Relaxed point defects in TiN4O12 (P21/c)

Each is one defect in a periodic cell, named by the atoms that it adds and removes. Nearby atoms may have rearranged, and its site needn't be the most stable one. Unless it was free, the lattice is the bulk crystal's, which may come from another functional.

P in place of one Ti atom (N32O96PTi7, charge +1), loosely relaxed in r2SCAN+rVV10:
136
Lattice="-5.7392 0 8.2086 -9.4718 0 -8.2871 0 -13.2315 0" pbc="T T T"
O -7.955 -7.577 -6.958
O -9.741 -3.089 -6.947
O -10.336 -11.216 -6.426
O -8.195 -0.038 -6.18
N -10.989 -5.96 -6.012
N -7.563 -0.72 -5.42
O -6.695 -3.658 -5.215
O -9.41 -9.402 -5.123
O -10.944 -6.722 -5.09
P -10.375 -10.648 -4.95
O -8.321 -5.112 -4.88
O -6.482 -9.509 -4.822
O -11.71 -9.962 -4.644
O -12.034 -2.532 -4.6
N -7.614 -4.23 -4.48
O -8.081 -1.285 -4.358
O -9.749 -11.648 -4.022
O -8.372 -7.707 -3.996
O -5.045 -10.826 -3.793
N -9.181 -8.549 -3.809
Ti -6.305 -2.204 -3.821
N -11.656 -3.338 -3.667
O -10.55 -3.788 -3.557
O -7.67 -3.705 -3.305
O -6.047 -6.406 -3.188
O -5.586 -0.451 -2.989
O -9.847 -8.9 -2.879
O -12.637 -3.612 -2.846
O -4.988 -3.417 -2.792
N -10.083 -12.465 -2.353
O -13.046 -8.419 -2.389
O -5.44 -8.362 -2.359
N -6.057 -7.223 -2.317
O -11.05 -6.397 -2.154
O -9.046 -12.907 -2.087
O -11.203 -12.327 -2.105
O -3.4 -6.452 -2.12
O -6.945 -1.692 -1.89
N -13.852 -0.855 -1.907
N -6.253 -0.596 -1.883
O -7.402 -10.084 -1.438
N -10.416 -5.766 -1.354
O -9.15 -5.555 -1.427
O -14.259 -7.02 -1.316
N -2.795 -5.795 -1.321
O -6.696 -7.089 -1.184
O -1.975 -2.898 -1.067
O -6.246 -13.04 -0.978
O -4.699 -10.395 -0.99
O -9.532 -2.874 -1.049
O -13.775 -0.082 -0.993
O -12.331 -10.32 -0.903
O -3.52 -1.367 -0.675
O -9.426 -10.394 -0.601
O -1.839 -10.301 -0.636
N -8.347 -9.862 -0.564
N -0.766 -9.773 -0.565
O -11.114 -1.393 -0.636
Ti -6.032 -8.881 -0.431
Ti -13.669 -8.787 -0.443
O -14.814 -4.241 -0.424
O -7.2 -4.247 -0.448
O -10.939 -5.201 -0.297
O -3.346 -5.228 -0.276
N -10.427 -2.318 -0.282
N -2.852 -2.297 -0.31
N -4.735 -10.937 0.176
O -11.876 -7.986 0.192
O -4.236 -8.049 0.165
N -12.427 -10.849 0.275
O -7.981 -9.02 0.333
O -0.437 -8.881 0.306
Ti -9.135 -4.383 0.314
Ti -1.572 -4.355 0.34
N -6.839 -3.39 0.445
N -14.49 -3.349 0.449
O -4.025 -11.831 0.548
O -5.766 -2.857 0.489
O -13.422 -2.806 0.51
O -1.192 -13.144 0.692
O -11.729 -11.737 0.686
O -9.035 -0.075 0.824
O -5.638 -10.374 0.936
O -10.493 -2.879 0.869
O -2.911 -2.836 0.86
O -13.356 -10.272 0.976
O -8.492 -6.181 1.084
O -0.906 -6.136 1.14
N -4.755 -7.504 1.237
N -12.42 -7.39 1.225
O -6.019 -7.731 1.316
O -7.798 -3.159 1.306
N -1.498 -12.682 1.735
N -8.946 -12.558 1.757
O -8.251 -11.467 1.756
O -4.118 -6.885 2.042
O -11.802 -6.765 2.038
O -6.378 -0.29 2.013
N -9.101 -6.011 2.227
O -9.726 -4.877 2.248
O -2.185 -4.851 2.273
O -2.168 -13.012 2.666
O -10.151 -9.754 2.663
O -4.506 -1.213 2.715
O -12.051 -0.991 2.671
N -5.765 -0.954 2.802
O -9.54 -12.737 2.899
O -4.924 -3.883 3.016
O -9.087 -6.798 3.127
O -7.465 -9.479 3.155
O -4.549 -9.732 3.419
O -6.514 -5.367 3.408
N -11.132 -10 3.489
Ti -8.833 -10.967 3.692
O -10.093 -2.352 3.662
N -5.814 -4.467 3.776
O -6.293 -1.51 3.861
N -3.85 -10.484 3.984
O -7.043 -11.812 4.281
N -7.521 -8.927 4.318
Ti -4.513 -2.429 4.416
O -8.682 -3.739 4.64
N -9.751 -3.201 4.572
O -3.884 -11.392 4.727
O -6.787 -8.056 4.701
O -4.184 -6.548 4.895
O -5.846 -3.929 4.948
O -8.454 -9.463 5.056
N -7.568 -12.378 5.343
O -3.709 -0.738 5.265
O -8.83 -12.151 5.422
N -4.183 -7.27 5.845
O -6.931 -13.016 6.132
O -5.129 -1.903 6.357
O -5.509 -10.046 6.84
O -7.273 -5.553 6.832

P in place of one Ti atom (N32O96PTi7, charge -1), loosely relaxed in r2SCAN+rVV10:
136
Lattice="-5.7392 0 8.2086 -9.4718 0 -8.2871 0 -13.2315 0" pbc="T T T"
O -10.171 -11.749 -7.231
O -9.762 -3.2 -6.881
O -8.17 -0.183 -6.212
O -11.287 -12.561 -5.492
N -7.553 -0.86 -5.443
O -6.68 -3.801 -5.157
O -11.084 -6.662 -5.062
O -6.549 -9.494 -4.778
O -8.291 -5.266 -4.769
N -5.468 -9.999 -4.691
O -9.1 -8.545 -4.703
O -11.941 -2.328 -4.589
P -10.656 -11.002 -4.53
N -7.594 -4.361 -4.406
O -8.087 -1.442 -4.396
O -12.293 -10.826 -4.023
O -5.11 -10.826 -3.767
Ti -6.308 -2.292 -3.803
O -10.49 -3.703 -3.654
N -11.573 -3.189 -3.705
O -8.348 -11.889 -3.606
N -9.316 -8.746 -3.515
O -7.65 -3.792 -3.25
O -10.538 -12.09 -3.19
O -10.285 -9.592 -3.152
O -6.149 -6.473 -3.18
O -5.623 -0.513 -3.013
N -9.213 -12.4 -2.901
O -12.537 -3.45 -2.858
O -4.965 -3.51 -2.781
O -3.184 -12.09 -2.724
O -8.697 -8.213 -2.58
O -13.019 -8.404 -2.389
O -5.605 -8.428 -2.32
N -6.13 -7.24 -2.262
O -11.027 -6.374 -2.19
O -3.441 -6.485 -2.126
O -9.075 -13.163 -1.975
O -6.914 -1.787 -1.878
N -6.255 -0.669 -1.883
N -13.845 -0.636 -1.896
N -10.416 -5.748 -1.373
O -1.578 -5.573 -1.38
O -9.162 -5.476 -1.434
O -14.29 -7.091 -1.276
N -2.84 -5.817 -1.331
O -7.346 -10.326 -1.215
O -6.608 -7.004 -1.083
O -1.972 -2.875 -1.06
O -9.658 -2.848 -1.051
O -13.826 -13.113 -0.97
O -6.232 -13.122 -0.978
O -12.373 -10.45 -0.983
O -4.723 -10.37 -0.951
O -3.617 -1.433 -0.753
O -9.451 -10.448 -0.568
O -1.935 -10.055 -0.65
O -11.293 -1.422 -0.618
N -8.368 -9.945 -0.508
N -0.807 -9.673 -0.54
Ti -13.648 -8.874 -0.455
O -14.879 -4.215 -0.459
Ti -6.096 -8.903 -0.374
O -7.259 -4.154 -0.411
O -10.962 -5.234 -0.294
O -3.399 -5.236 -0.301
N -10.563 -2.308 -0.276
N -2.92 -2.321 -0.348
O -11.814 -8.07 0.121
N -12.407 -10.945 0.205
N -4.723 -10.924 0.212
O -4.306 -8.013 0.199
O -8.053 -8.966 0.285
Ti -1.63 -4.358 0.331
Ti -9.209 -4.336 0.313
O -0.37 -8.91 0.401
O -4.022 -11.84 0.541
N -14.53 -3.406 0.483
N -6.921 -3.314 0.506
O -11.717 -11.847 0.598
O -13.447 -2.896 0.579
O -5.849 -2.782 0.583
O -3.017 -2.877 0.808
O -10.576 -2.872 0.884
O -9.005 -0.153 0.913
O -13.276 -10.324 0.958
O -5.584 -10.347 1.01
O -1.456 -0.564 1.033
O -8.482 -6.106 1.088
O -13.6 -7.635 1.224
N -12.328 -7.475 1.166
O -0.97 -6.112 1.175
N -4.827 -7.479 1.267
O -7.897 -3.101 1.349
O -6.078 -7.754 1.38
N -1.295 -12.701 1.555
N -8.967 -12.603 1.818
O -8.303 -11.492 1.802
O -11.68 -6.858 1.967
O -4.206 -6.811 2.049
O -6.315 -0.165 2.007
N -9.1 -5.962 2.225
O -9.782 -4.86 2.245
N -1.615 -5.918 2.295
O -2.27 -4.797 2.25
O -2.953 -9.566 2.432
O -10.226 -9.769 2.677
O -12.033 -1.116 2.68
O -4.418 -1.023 2.724
N -5.68 -0.801 2.801
O -9.583 -12.757 2.957
O -4.828 -3.687 3.048
O -7.54 -9.494 3.136
O -9.051 -6.743 3.13
N -3.553 -10.002 3.409
O -6.411 -5.179 3.434
Ti -8.905 -10.957 3.726
O -4.699 -9.818 3.744
O -10.09 -2.417 3.682
N -5.713 -4.276 3.807
O -6.205 -1.369 3.859
O -7.127 -11.814 4.346
N -7.591 -8.896 4.275
Ti -4.411 -2.221 4.444
O -6.872 -7.999 4.619
N -9.736 -3.264 4.587
O -8.653 -3.778 4.653
O -8.524 -9.412 5.032
O -4.226 -6.528 4.956
O -5.747 -3.747 4.981
O -3.768 -0.436 5.253
N -7.662 -12.34 5.42
N -4.198 -7.288 5.881
O -7.045 -12.969 6.232
O -5.005 -1.77 6.381
O -5.591 -9.98 6.823

P in place of one Ti atom (N32O96PTi7, atomic moments summing to 0.8 μB), loosely relaxed in r2SCAN+rVV10:
136
Lattice="-5.7392 0 8.2086 -9.4718 0 -8.2871 0 -13.2315 0" pbc="T T T"
O -10.094 -11.749 -7.246
O -7.91 -7.696 -6.901
O -9.766 -3.171 -6.911
O -8.126 -0.147 -6.204
N -11.026 -6.021 -6.03
N -7.509 -0.835 -5.438
O -11.159 -12.533 -5.3
O -6.643 -3.743 -5.204
O -11.017 -6.822 -5.146
O -9.989 -10.202 -4.946
O -8.338 -5.131 -4.92
O -6.576 -9.524 -4.764
N -5.493 -10.028 -4.678
O -11.943 -2.332 -4.611
N -7.594 -4.293 -4.493
P -10.874 -11.22 -4.439
O -8.052 -1.429 -4.405
O -12.369 -10.751 -3.98
O -8.627 -7.632 -3.945
O -5.134 -10.85 -3.751
Ti -6.267 -2.293 -3.802
N -11.553 -3.158 -3.7
O -10.459 -3.641 -3.638
O -8.33 -12.023 -3.525
O -7.637 -3.79 -3.307
N -8.994 -8.46 -3.157
O -6.108 -6.458 -3.179
O -10.574 -11.872 -2.996
O -5.589 -0.521 -2.987
N -9.178 -12.42 -2.772
O -4.951 -3.517 -2.781
O -12.512 -3.413 -2.847
O -3.181 -12.106 -2.693
O -9.926 -8.526 -2.385
O -5.486 -8.396 -2.326
O -12.989 -8.345 -2.342
N -6.123 -7.269 -2.3
O -11.248 -6.143 -2.195
O -3.43 -6.46 -2.144
O -6.922 -1.789 -1.889
N -6.258 -0.675 -1.88
N -13.836 -0.634 -1.912
O -9.161 -13.162 -1.84
O -7.377 -10.194 -1.351
N -10.566 -5.632 -1.354
O -9.292 -5.465 -1.442
N -2.821 -5.813 -1.339
O -14.329 -7.094 -1.235
O -6.783 -7.135 -1.18
O -13.823 -13.099 -0.993
O -6.269 -13.118 -0.98
O -12.309 -10.376 -0.978
O -4.714 -10.385 -0.978
O -1.989 -2.9 -1.034
O -9.669 -2.831 -1.013
O -1.891 -10.127 -0.697
O -3.619 -1.453 -0.669
N -0.775 -9.702 -0.576
O -9.398 -10.54 -0.53
N -8.346 -9.969 -0.499
O -14.857 -4.232 -0.452
O -11.28 -1.39 -0.545
Ti -13.634 -8.853 -0.428
Ti -6.069 -8.917 -0.393
O -7.294 -4.209 -0.448
O -3.372 -5.264 -0.284
N -2.92 -2.357 -0.297
O -11.039 -5.153 -0.23
N -10.552 -2.284 -0.218
N -4.743 -10.977 0.165
N -12.367 -10.932 0.185
O -11.847 -7.999 0.185
O -4.302 -8.007 0.163
Ti -1.604 -4.398 0.345
Ti -9.227 -4.344 0.33
O -8.015 -9.071 0.364
O -0.376 -8.945 0.382
O -4.047 -11.901 0.481
N -14.523 -3.392 0.466
N -6.911 -3.387 0.47
O -5.825 -2.883 0.526
O -11.676 -11.841 0.553
O -13.448 -2.865 0.555
O -13.27 -10.359 0.936
O -2.994 -2.922 0.858
O -10.545 -2.849 0.94
O -5.626 -10.423 0.957
O -9.003 -0.19 0.966
O -8.546 -6.151 1.054
O -0.928 -6.167 1.119
O -1.482 -0.538 1.121
N -12.387 -7.46 1.249
N -4.818 -7.493 1.249
O -7.861 -3.157 1.338
O -6.073 -7.764 1.351
N -1.188 -12.684 1.498
O -8.302 -11.522 1.839
N -8.966 -12.633 1.865
O -6.306 -0.187 1.988
O -4.19 -6.858 2.05
O -11.769 -6.83 2.061
O -3.105 -9.853 2.226
N -9.124 -6.002 2.213
O -9.768 -4.879 2.267
O -2.197 -4.893 2.281
O -10.253 -9.801 2.69
O -11.991 -1.077 2.69
O -4.407 -1.035 2.717
N -5.672 -0.815 2.789
O -9.583 -12.779 3.003
O -4.804 -3.707 3.047
O -9.073 -6.797 3.105
O -7.554 -9.502 3.172
N -3.644 -9.969 3.302
O -6.401 -5.188 3.426
O -4.692 -9.571 3.719
O -10.046 -2.413 3.701
Ti -8.917 -10.973 3.751
N -5.701 -4.289 3.802
O -6.196 -1.375 3.85
N -7.629 -8.901 4.311
O -7.128 -11.821 4.378
Ti -4.405 -2.235 4.432
N -9.706 -3.274 4.599
O -6.927 -7.995 4.663
O -8.631 -3.799 4.67
O -4.311 -6.525 4.984
O -5.74 -3.753 4.973
O -8.564 -9.427 5.058
O -3.737 -0.448 5.248
N -7.66 -12.343 5.453
N -4.231 -7.267 5.92
O -7.034 -12.959 6.274
O -5.013 -1.755 6.368
O -5.544 -9.975 6.796
O -7.301 -5.563 6.812

P in place of one Ti atom (N32O96PTi7, charge +1), relaxed in HSE06:
136
Lattice="-5.7392 0 8.2086 -9.4718 0 -8.2871 0 -13.2315 0" pbc="T T T"
O -9.731 -3.07 -6.964
O -10.249 -11.232 -6.442
O -8.148 -13.221 -6.075
N -11.017 -5.929 -6.057
O -6.312 -1.034 -5.517
N -7.532 -0.708 -5.354
O -9.487 -9.372 -5.154
O -10.993 -6.696 -5.151
O -6.735 -3.677 -5.196
P -10.433 -10.643 -4.972
O -6.541 -9.676 -4.751
O -8.352 -5.099 -4.81
N -5.433 -10.099 -4.654
O -12.008 -2.469 -4.596
N -7.625 -4.236 -4.442
O -8.032 -1.255 -4.294
O -8.404 -7.776 -4.091
O -10.088 -11.549 -3.902
N -9.26 -8.577 -3.942
Ti -6.284 -2.242 -3.816
O -5.035 -10.883 -3.731
N -11.638 -3.267 -3.673
O -10.53 -3.683 -3.542
O -7.63 -3.714 -3.277
O -6.054 -6.468 -3.172
O -9.96 -8.856 -3.011
O -13.124 -0.716 -2.989
O -5.547 -0.503 -2.978
O -12.614 -3.565 -2.883
O -4.952 -3.426 -2.809
O -13.025 -8.387 -2.395
O -5.439 -8.389 -2.325
N -6.067 -7.27 -2.3
O -11.015 -6.36 -2.197
O -3.392 -6.405 -2.113
O -9.048 -13.053 -2.012
N -10.115 -12.702 -1.914
O -6.898 -1.725 -1.896
N -13.813 -0.854 -1.907
N -6.218 -0.638 -1.892
O -11.184 -12.406 -1.755
O -7.381 -10.153 -1.442
O -14.25 -6.981 -1.398
N -10.387 -5.778 -1.374
O -9.127 -5.594 -1.419
N -2.795 -5.743 -1.325
O -6.713 -7.137 -1.191
O -6.236 -13.08 -1.002
O -9.475 -2.93 -0.984
O -1.98 -2.834 -1.05
O -13.729 -0.13 -0.967
O -4.713 -10.399 -0.948
O -12.376 -10.284 -0.867
O -9.405 -10.462 -0.673
O -1.846 -10.23 -0.616
N -8.339 -9.918 -0.618
N -0.784 -9.699 -0.578
O -11.05 -1.482 -0.561
O -3.506 -1.322 -0.623
Ti -13.701 -8.721 -0.482
Ti -6.048 -8.912 -0.423
O -7.183 -4.367 -0.399
O -14.832 -4.207 -0.428
O -10.904 -5.241 -0.318
O -3.339 -5.192 -0.288
N -2.84 -2.25 -0.286
N -10.369 -2.411 -0.224
N -4.773 -10.952 0.201
O -4.291 -8.059 0.196
O -11.912 -7.959 0.199
N -12.495 -10.763 0.313
O -8.021 -9.059 0.26
O -0.456 -8.784 0.251
Ti -9.106 -4.493 0.337
Ti -1.579 -4.314 0.322
N -14.496 -3.335 0.441
N -6.829 -3.49 0.46
O -5.769 -2.955 0.486
O -13.426 -2.817 0.505
O -1.014 -13.024 0.577
O -4.067 -11.833 0.574
O -11.815 -11.638 0.759
O -5.69 -10.409 0.931
O -10.454 -2.992 0.894
O -2.892 -2.807 0.861
O -9.061 -0.053 0.864
O -13.419 -10.168 0.969
O -8.535 -6.299 1.089
O -0.941 -6.099 1.109
O -13.732 -7.488 1.177
N -4.822 -7.513 1.242
N -12.464 -7.357 1.202
O -6.068 -7.766 1.311
O -7.781 -3.247 1.3
N -1.369 -12.577 1.611
N -8.965 -12.552 1.802
O -8.292 -11.468 1.792
O -4.212 -6.865 2.029
O -11.86 -6.767 2.038
O -6.318 -0.271 1.979
N -9.123 -6.112 2.223
O -9.698 -4.966 2.248
O -2.179 -4.816 2.24
O -2.097 -12.962 2.473
O -10.225 -9.818 2.726
O -4.464 -1.155 2.719
N -5.715 -0.914 2.776
O -9.531 -12.75 2.933
O -4.891 -3.837 3.017
O -9.136 -6.891 3.114
O -7.54 -9.471 3.155
O -2.385 -9.924 3.268
O -6.481 -5.292 3.408
O -4.559 -9.799 3.475
O -10.107 -2.388 3.645
Ti -8.846 -10.964 3.733
N -5.778 -4.403 3.768
O -6.25 -1.468 3.814
N -3.635 -10.413 3.89
O -7.065 -11.82 4.275
N -7.566 -8.911 4.301
Ti -4.485 -2.373 4.391
O -6.857 -8.021 4.644
O -8.658 -3.693 4.632
N -9.735 -3.2 4.558
O -3.523 -11.288 4.685
O -4.131 -6.558 4.837
O -5.806 -3.863 4.923
O -8.452 -9.46 5.066
N -7.563 -12.371 5.335
O -8.809 -12.13 5.441
N -4.154 -7.252 5.795
O -6.926 -13.013 6.104
O -5.109 -1.869 6.307
O -5.542 -9.989 6.841
O -7.291 -5.483 6.817

P in place of one Ti atom (N32O96PTi7, atomic moments summing to 0.8 μB), loosely relaxed in HSE06:
136
Lattice="-5.7392 0 8.2086 -9.4718 0 -8.2871 0 -13.2315 0" pbc="T T T"
O -10.138 -11.778 -7.232
O -7.915 -7.718 -6.887
O -9.747 -3.184 -6.937
O -8.112 -0.164 -6.198
N -11.023 -6.014 -6.065
N -7.505 -0.845 -5.434
O -11.128 -12.508 -5.323
O -11.021 -6.806 -5.184
O -6.641 -3.741 -5.192
O -9.977 -10.179 -4.957
O -8.306 -5.127 -4.896
O -6.57 -9.581 -4.761
N -5.488 -10.062 -4.675
O -11.949 -2.304 -4.61
P -10.857 -11.2 -4.456
N -7.571 -4.289 -4.483
O -8.04 -1.429 -4.413
O -12.356 -10.777 -3.999
O -8.625 -7.636 -3.942
Ti -6.266 -2.289 -3.808
O -5.118 -10.86 -3.748
O -10.457 -3.582 -3.655
N -11.548 -3.117 -3.71
O -8.373 -12.026 -3.527
O -7.611 -3.786 -3.311
N -9.001 -8.45 -3.161
O -6.083 -6.479 -3.142
O -10.569 -11.879 -3.025
O -5.6 -0.524 -2.988
O -12.488 -3.378 -2.861
N -9.24 -12.402 -2.79
O -4.943 -3.504 -2.806
O -3.188 -12.099 -2.705
O -9.956 -8.551 -2.442
O -12.997 -8.354 -2.301
O -5.485 -8.397 -2.287
N -6.109 -7.278 -2.267
O -3.397 -6.442 -2.154
O -11.217 -6.12 -2.204
O -9.221 -13.137 -1.86
O -6.914 -1.788 -1.913
N -6.264 -0.682 -1.897
N -13.843 -0.63 -1.936
N -2.8 -5.799 -1.352
N -10.546 -5.614 -1.365
O -9.285 -5.447 -1.444
O -7.39 -10.18 -1.317
O -14.321 -7.104 -1.219
O -6.768 -7.139 -1.166
O -13.835 -13.106 -1.022
O -6.283 -13.139 -0.998
O -12.343 -10.378 -0.969
O -1.974 -2.891 -1.038
O -9.656 -2.819 -1.017
O -4.744 -10.383 -0.939
O -1.891 -10.077 -0.68
O -3.586 -1.459 -0.662
N -0.776 -9.68 -0.556
O -9.398 -10.497 -0.508
N -8.347 -9.943 -0.481
O -14.854 -4.232 -0.46
O -7.295 -4.219 -0.455
O -11.248 -1.392 -0.54
Ti -13.643 -8.862 -0.407
Ti -6.077 -8.913 -0.369
O -3.347 -5.259 -0.311
O -11.013 -5.142 -0.255
N -2.891 -2.358 -0.304
N -10.521 -2.278 -0.224
N -4.785 -10.972 0.192
N -12.396 -10.94 0.177
O -11.866 -8.007 0.212
O -4.322 -8.004 0.193
Ti -1.59 -4.395 0.322
Ti -9.213 -4.334 0.309
O -8.01 -9.052 0.366
O -0.371 -8.941 0.397
O -4.104 -11.895 0.503
O -11.711 -11.849 0.524
N -14.516 -3.407 0.452
N -6.898 -3.415 0.455
O -13.445 -2.897 0.544
O -5.811 -2.94 0.516
O -2.964 -2.93 0.834
O -13.279 -10.378 0.933
O -10.507 -2.839 0.921
O -5.652 -10.417 0.973
O -8.545 -6.133 1.044
O -8.982 -0.171 0.983
O -0.924 -6.158 1.102
O -1.493 -0.556 1.196
N -12.406 -7.477 1.26
N -4.836 -7.491 1.261
O -7.837 -3.172 1.308
O -6.077 -7.766 1.357
N -1.212 -12.698 1.561
N -8.956 -12.625 1.879
O -8.298 -11.526 1.864
O -6.285 -0.211 1.985
O -4.22 -6.854 2.055
O -11.8 -6.846 2.067
N -9.129 -5.984 2.182
O -9.765 -4.872 2.225
O -2.185 -4.897 2.24
O -3.124 -9.872 2.265
O -10.267 -9.836 2.698
O -11.999 -1.086 2.698
O -4.409 -1.047 2.72
N -5.664 -0.833 2.785
O -9.578 -12.771 2.996
O -9.091 -6.768 3.072
O -4.793 -3.715 3.067
O -7.582 -9.51 3.177
N -3.638 -10.021 3.343
O -6.364 -5.187 3.464
O -10.06 -2.398 3.704
Ti -8.917 -10.975 3.753
O -4.687 -9.657 3.766
N -5.671 -4.289 3.822
O -6.186 -1.384 3.831
N -7.658 -8.902 4.297
O -7.144 -11.825 4.39
Ti -4.402 -2.232 4.427
O -6.965 -7.996 4.633
N -9.713 -3.25 4.588
O -8.639 -3.756 4.657
O -8.576 -9.422 5.041
O -4.295 -6.554 5.02
O -5.707 -3.745 4.976
O -3.745 -0.446 5.24
N -7.68 -12.343 5.445
N -4.226 -7.282 5.954
O -7.074 -12.965 6.26
O -5.011 -1.74 6.338
O -5.561 -9.961 6.826
O -7.293 -5.545 6.802

P in place of one Ti atom (N32O96PTi7, charge -1), loosely relaxed in HSE06:
136
Lattice="-5.7392 0 8.2086 -9.4718 0 -8.2871 0 -13.2315 0" pbc="T T T"
O -9.747 -3.219 -6.911
O -8.142 -0.182 -6.207
O -11.278 -12.55 -5.473
N -7.538 -0.862 -5.446
O -6.67 -3.805 -5.155
O -11.075 -6.64 -5.109
O -6.546 -9.538 -4.781
N -5.469 -10.026 -4.688
O -9.122 -8.551 -4.684
O -8.253 -5.263 -4.747
O -11.951 -2.307 -4.595
P -10.634 -10.998 -4.536
N -7.564 -4.358 -4.403
O -8.066 -1.436 -4.412
O -12.254 -10.844 -4.015
O -5.109 -10.835 -3.767
Ti -6.299 -2.29 -3.818
O -10.488 -3.64 -3.669
N -11.569 -3.147 -3.716
O -8.348 -11.873 -3.605
N -9.336 -8.772 -3.511
O -7.618 -3.782 -3.264
O -10.501 -12.088 -3.219
O -10.283 -9.629 -3.176
O -6.138 -6.502 -3.151
O -5.622 -0.521 -3.021
N -9.213 -12.386 -2.916
O -12.514 -3.413 -2.874
O -4.944 -3.495 -2.811
O -3.192 -12.089 -2.721
O -8.742 -8.242 -2.575
O -13.029 -8.404 -2.348
O -5.626 -8.441 -2.293
N -6.132 -7.26 -2.238
O -10.996 -6.362 -2.199
O -3.412 -6.466 -2.135
O -9.074 -13.143 -1.995
O -6.897 -1.79 -1.911
N -6.252 -0.681 -1.908
N -13.85 -0.633 -1.924
N -10.395 -5.737 -1.388
O -9.153 -5.465 -1.445
O -14.282 -7.097 -1.254
N -2.826 -5.795 -1.347
O -7.375 -10.312 -1.182
O -6.606 -7.022 -1.074
O -9.626 -2.836 -1.067
O -1.971 -2.85 -1.061
O -13.836 -13.119 -1.004
O -6.239 -13.146 -1.004
O -12.402 -10.443 -0.971
O -4.761 -10.376 -0.923
O -3.593 -1.419 -0.735
O -1.94 -9.978 -0.618
O -11.237 -1.414 -0.641
O -9.456 -10.424 -0.522
N -8.378 -9.932 -0.475
N -0.811 -9.632 -0.51
O -14.891 -4.216 -0.477
Ti -13.656 -8.877 -0.429
Ti -6.111 -8.91 -0.356
O -7.251 -4.162 -0.412
N -2.904 -2.308 -0.35
O -10.937 -5.226 -0.326
O -3.384 -5.225 -0.331
N -10.519 -2.299 -0.305
O -11.837 -8.064 0.146
N -12.431 -10.949 0.199
N -4.766 -10.933 0.226
O -4.33 -8.016 0.21
O -8.053 -8.961 0.299
Ti -9.193 -4.328 0.283
Ti -1.628 -4.344 0.306
O -0.356 -8.893 0.424
O -4.08 -11.851 0.542
N -14.53 -3.43 0.462
N -6.915 -3.327 0.492
O -11.749 -11.853 0.569
O -13.447 -2.945 0.561
O -5.847 -2.809 0.574
O -10.543 -2.866 0.84
O -3.002 -2.877 0.785
O -8.998 -0.137 0.949
O -5.608 -10.356 1.017
O -13.28 -10.338 0.955
O -0.745 -11.763 1.058
O -8.489 -6.092 1.073
O -0.98 -6.099 1.143
O -1.453 -0.573 1.105
O -13.606 -7.655 1.241
N -12.349 -7.479 1.177
N -4.842 -7.484 1.265
O -7.885 -3.106 1.314
O -6.08 -7.764 1.378
N -1.307 -12.704 1.593
O -8.303 -11.502 1.844
N -8.965 -12.599 1.851
O -11.714 -6.857 1.969
O -4.231 -6.814 2.036
O -6.291 -0.184 2.008
N -9.11 -5.943 2.19
O -9.779 -4.849 2.196
O -2.26 -4.796 2.211
N -1.611 -5.906 2.253
O -2.963 -9.594 2.477
O -10.239 -9.796 2.693
O -12.032 -1.124 2.678
O -4.418 -1.042 2.724
N -5.668 -0.818 2.797
O -9.585 -12.751 2.97
O -9.074 -6.709 3.095
O -4.823 -3.696 3.063
O -7.573 -9.497 3.167
N -3.531 -10.061 3.449
O -6.381 -5.177 3.47
Ti -8.913 -10.963 3.744
O -10.091 -2.406 3.676
O -4.676 -9.926 3.783
N -5.688 -4.276 3.824
O -6.191 -1.376 3.842
N -7.636 -8.897 4.29
O -7.15 -11.823 4.371
Ti -4.407 -2.217 4.436
O -6.935 -7.996 4.627
O -8.649 -3.739 4.632
N -9.729 -3.243 4.568
O -8.554 -9.414 5.038
O -4.217 -6.548 4.996
O -5.717 -3.738 4.98
O -3.772 -0.436 5.242
N -7.684 -12.345 5.427
N -4.196 -7.296 5.918
O -7.082 -12.977 6.234
O -5.005 -1.754 6.349
O -7.318 -5.542 6.813
O -5.617 -9.953 6.859
